Relaxed surfaces of In8BGe6PO28 (P1)

Miller indices refer to the conventional cell with roughly a = 6.7 Å, b = 10.0 Å, c = 9.6 Å, alpha = 61.3°, beta = 102.7°, gamma = 96.5°. A slab's termination, or an adsorbate's site, needn't be the most stable one. Unless it was free, the lattice is the bulk crystal's, which may come from another functional.

A (-212) slab (4 B, 24 Ge, 32 In, 112 O and 4 P atoms), relaxed in r2SCAN with the first 76 atoms held:
176
Lattice="10.708 0 0 0.0009 17.585 0 0 0 26.405" pbc="T T F"
O 2.682 8.67 11.019
O 10.643 14.502 11.022
O 10.704 2.926 11.124
O 5.464 9.978 11.056
O 5.397 7.556 11.157
O 8.099 4.341 11.355
Ge 4.59 17.434 11.409
Ge 9.857 13.027 11.545
In 1.51 7.04 11.55
In 1.528 10.337 11.621
O 2.864 17.495 11.635
In 6.797 2.575 11.667
Ge 9.851 4.378 11.654
O 8.131 13.053 11.709
In 6.775 14.747 11.675
O 0.172 17.491 11.686
In 1.493 1.539 11.817
P 3.714 4.223 11.809
In 6.759 6.099 11.849
Ge 9.102 8.684 11.838
B 5.164 8.78 11.789
O 5.427 13.065 11.834
In 1.467 15.86 11.82
In 6.78 11.379 11.893
Ge 3.683 13.176 12.016
Ge 9.143 17.514 11.969
O 5.244 4.299 12.085
O 0.122 8.692 12.134
O 3.015 5.5 12.306
O 8.328 15.961 12.264
O 8.383 1.479 12.379
O 3.072 2.965 12.445
O 8.375 7.248 12.535
O 8.39 10.157 12.495
O 2.925 11.68 12.481
O 2.914 14.622 12.677
O 4.845 8.891 13.1
O 5.219 17.328 13.057
O 10.422 12.892 13.234
O 9.87 4.621 13.348
O 1.43 7.142 13.719
O 6.696 2.792 13.832
O 1.403 10.14 13.824
O 6.726 14.555 13.867
O 1.568 1.173 14
O 6.747 5.696 13.966
O 9.494 17.449 13.962
O 6.809 11.706 14.068
O 1.502 16.336 14.1
O 4.203 13.12 14.299
Ge 0.694 8.629 14.352
Ge 5.96 4.222 14.489
In 8.322 15.82 14.494
In 8.34 1.531 14.565
In 2.879 5.941 14.619
O 6.983 8.686 14.63
O 9.675 8.689 14.579
In 2.902 11.354 14.611
Ge 5.956 13.158 14.597
O 4.235 4.248 14.652
B 1.268 17.56 14.733
In 2.883 2.573 14.836
O 1.531 4.26 14.778
In 8.279 7.055 14.763
In 8.306 10.319 14.761
P 10.527 13.003 14.752
In 2.863 14.879 14.793
Ge 5.207 17.463 14.781
Ge 5.246 8.709 14.913
Ge 10.495 4.371 14.96
O 1.349 13.079 15.028
O 6.935 17.472 15.078
O 4.432 7.156 15.208
O 9.828 14.28 15.25
O 4.488 10.259 15.323
O 9.884 11.745 15.389
O 1.461 0.69 7.445
O 7.066 12.733 7.405
O 9.327 7.233 7.838
O 4.098 2.919 7.872
O 9.329 10.17 7.877
O 3.891 14.505 7.98
O 6.39 17.422 7.97
O 4.06 5.827 8.18
O 1.49 4.292 8.286
O 6.775 8.766 8.298
O 1.238 13.17 8.344
O 9.628 16.534 8.325
Ge 8.606 8.701 8.432
O 3.839 11.627 8.447
In 0.443 2.307 8.466
Ge 3.304 4.298 8.505
O 4.049 8.787 8.541
O 9.392 1.348 8.619
In 5.362 1.457 8.608
In 5.361 15.794 8.593
O 9.335 4.325 8.669
In 0.002 5.935 8.676
In 10.619 11.501 8.715
Ge 3.081 13.177 8.718
P 7.509 12.983 8.787
Ge 2.195 0.055 8.875
In 5.411 7.182 8.918
In 5.486 10.5 8.854
In 10.693 14.943 8.905
B 9.211 0.049 9.048
O 9.106 13.108 8.987
O 3.931 17.46 9.056
Ge 2.451 8.733 9.235
O 1.577 7.2 9.263
O 1.444 10.148 9.318
Ge 7.784 4.363 9.388
O 6.907 14.269 9.448
O 6.756 3.001 9.506
O 1.6 16.113 9.591
O 6.922 5.877 9.657
O 7.05 11.712 9.671
O 1.887 1.574 9.808
O 8.75 8.573 10.18
O 3.492 4.152 10.312
O 8.556 17.47 10.268
O 2.914 13.404 10.456
O 5.281 15.935 10.812
O 5.317 1.348 10.869
O 10.597 5.8 10.889
O 10.621 11.591 10.899
O 4.485 1.29 15.537
O 9.772 2.89 15.532
O 4.485 16.043 15.554
O 9.79 5.801 15.684
O 0.956 0.077 16.042
O 1.412 8.398 15.971
O 6.794 4.137 16.073
O 6.231 13.439 16.27
O 8.267 1.266 16.849
O 2.446 2.646 16.817
O 8.234 10.072 16.79
O 2.898 11.702 16.783
O 8.135 15.94 16.763
O 5.621 8.581 16.926
O 2.682 14.521 16.921
O 2.882 5.578 16.996
Ge 7.271 17.459 16.983
O 8.474 7.627 17.088
Ge 1.833 13 17.093
In 4.459 6.934 17.392
In 4.536 10.275 17.497
In 9.743 2.646 17.647
P 6.662 4.179 17.633
B 8.456 8.924 17.609
In 9.608 14.673 17.581
In 9.973 6.271 17.722
Ge 1.405 8.773 17.714
In 4.332 15.847 17.704
Ge 2.225 4.125 17.819
O 0.271 13.027 17.814
Ge 1.093 17.482 17.786
O 5.741 17.523 17.791
In 4.116 1.82 17.882
O 0.409 4.36 17.865
O 5.949 5.472 18.025
O 0.764 10.366 17.99
In 9.563 11.166 18.048
Ge 6.416 13.142 17.983
O 5.96 2.895 18.084
O 8.173 4.174 18.106
O 3.163 8.727 18.087
O 2.913 17.459 18.107
O 8.254 13.089 18.191
O 0.331 15.972 18.232
O 0.274 1.257 18.496
O 0.711 7.4 18.535
O 5.699 11.643 18.464
O 5.616 14.557 18.653
O 8.868 9.292 18.841
O 3.217 3.444 19.073

A (-212) slab (4 B, 24 Ge, 32 In, 112 O and 4 P atoms), relaxed in r2SCAN with the first 75 atoms held:
176
Lattice="10.708 0 0 0.0009 17.585 0 0 0 25.9801" pbc="T T F"
O 5.598 8.644 10.841
O 2.851 14.476 10.845
O 2.913 2.9 10.947
O 8.38 9.953 10.879
O 8.313 7.531 10.979
O 0.307 4.315 11.178
Ge 7.506 17.409 11.232
In 4.426 7.015 11.373
In 4.444 10.311 11.444
Ge 2.065 13.002 11.368
In 9.714 2.549 11.49
Ge 2.059 4.353 11.476
O 0.34 13.028 11.532
In 9.692 14.721 11.498
O 3.088 17.466 11.509
O 5.78 17.469 11.458
In 4.41 1.514 11.64
P 6.631 4.197 11.631
B 8.08 8.754 11.612
In 4.384 15.835 11.643
In 9.675 6.074 11.672
Ge 1.31 8.658 11.66
In 9.696 11.353 11.715
O 8.344 13.039 11.657
Ge 6.599 13.151 11.839
Ge 1.351 17.489 11.792
O 8.16 4.274 11.908
O 3.038 8.667 11.957
O 5.931 5.475 12.129
O 0.537 15.936 12.087
O 0.591 1.454 12.202
O 5.988 2.94 12.268
O 0.599 10.132 12.318
O 5.841 11.654 12.304
O 0.584 7.223 12.358
O 5.83 14.597 12.5
O 7.761 8.865 12.923
O 8.135 17.302 12.88
O 2.631 12.867 13.057
O 2.078 4.596 13.171
O 4.347 7.116 13.542
O 4.32 10.114 13.647
O 9.612 2.766 13.655
O 9.642 14.53 13.69
O 4.484 1.147 13.823
O 9.663 5.671 13.789
O 1.703 17.424 13.785
O 9.726 11.68 13.89
O 4.418 16.311 13.923
O 7.12 13.095 14.121
Ge 3.61 8.604 14.175
Ge 8.877 4.197 14.311
In 0.531 15.795 14.316
In 0.548 1.506 14.387
In 5.796 5.916 14.442
O 1.884 8.664 14.402
In 5.818 11.329 14.434
Ge 8.872 13.132 14.42
O 7.151 4.222 14.475
O 9.9 8.66 14.453
O 4.448 4.234 14.601
In 0.488 7.029 14.586
In 0.514 10.293 14.583
P 2.736 12.977 14.575
In 5.78 14.854 14.616
Ge 8.123 17.438 14.604
B 4.185 17.534 14.556
In 5.8 2.548 14.659
Ge 8.163 8.684 14.736
Ge 2.703 4.345 14.783
O 4.265 13.054 14.851
O 9.851 17.447 14.901
O 7.348 7.131 15.031
O 7.404 10.233 15.146
O 2.036 14.255 15.072
O 9.55 5.158 7.219
O 10.089 12.893 7.178
O 1.545 10.099 7.598
O 6.81 2.788 7.727
O 1.513 7.174 7.663
O 6.816 14.455 7.823
O 9.298 17.414 7.86
O 6.677 5.796 7.993
O 9.72 8.668 8.051
O 2.351 0.772 8.156
O 4.257 4.216 8.236
In 8.5 6.79 8.235
Ge 0.81 8.654 8.229
O 4.205 13.032 8.159
Ge 6.086 4.225 8.33
O 7.014 8.602 8.32
O 6.855 11.558 8.298
In 8.322 1.529 8.401
In 8.348 15.708 8.362
O 1.633 16.117 8.355
O 1.462 4.247 8.533
In 2.857 5.914 8.518
Ge 10.358 4.504 8.606
In 2.836 11.326 8.552
P 10.441 12.96 8.602
Ge 6.064 13.074 8.551
O 6.774 17.452 8.553
In 8.398 10.262 8.728
In 2.916 14.653 8.701
In 2.862 2.615 8.777
O 1.342 13.006 8.868
B 1.633 17.395 8.858
Ge 5.432 8.635 9.05
O 4.417 7.192 9.121
O 4.45 10.099 9.116
Ge 5.179 17.538 9.072
O 9.696 2.972 9.255
O 9.84 14.244 9.308
O 9.932 11.681 9.413
O 4.457 16.03 9.424
O 4.666 1.533 9.513
O 9.865 5.908 9.615
O 0.954 0.141 10.027
O 1.104 8.743 9.969
O 6.38 4.06 10.147
O 5.846 13.409 10.271
O 8.146 15.926 10.582
O 8.167 1.325 10.656
O 2.877 5.715 10.726
O 2.859 11.575 10.718
O 2.163 11.722 15.227
O 7.377 1.293 15.312
O 2.094 2.772 15.278
O 7.349 16.055 15.354
O 1.951 5.707 15.569
O 4.339 8.368 15.786
O 3.985 0.176 15.901
O 9.572 4.14 15.981
O 8.958 13.387 16.141
O 0.323 15.69 16.4
O 0.377 10.084 16.598
O 5.652 11.588 16.623
O 5.631 5.71 16.718
O 5.774 14.374 16.703
O 0.648 1.059 16.76
O 0.455 7.619 16.812
O 8.473 8.635 16.777
O 5.807 2.79 16.874
Ge 4.7 13.004 16.909
Ge 4.89 4.236 17.11
In 2.457 1.933 17.178
In 7.268 7.058 17.214
In 7.291 10.276 17.31
In 7.576 1.423 17.429
B 0.509 8.908 17.381
In 7.561 15.603 17.431
Ge 10.684 17.113 17.427
O 3.246 4.023 17.526
P 9.405 4.323 17.523
Ge 4.146 8.565 17.538
In 1.665 6.151 17.642
Ge 4.393 17.204 17.606
O 8.908 17.368 17.635
O 3.161 12.993 17.681
In 1.749 14.777 17.714
Ge 9.375 12.974 17.819
O 6.19 17.294 17.799
O 8.411 5.436 17.859
O 3.555 10.141 17.939
In 1.737 11.11 17.875
O 3.668 15.679 17.852
O 5.923 8.582 17.959
O 0.469 12.922 18.032
O 8.85 2.975 18.069
O 0.119 4.64 18.052
O 3.392 7.091 18.179
O 8.567 11.52 18.294
O 3.74 1.023 18.416
O 0.928 9.18 18.623
O 8.674 14.394 18.584
O 0.886 16.466 18.757
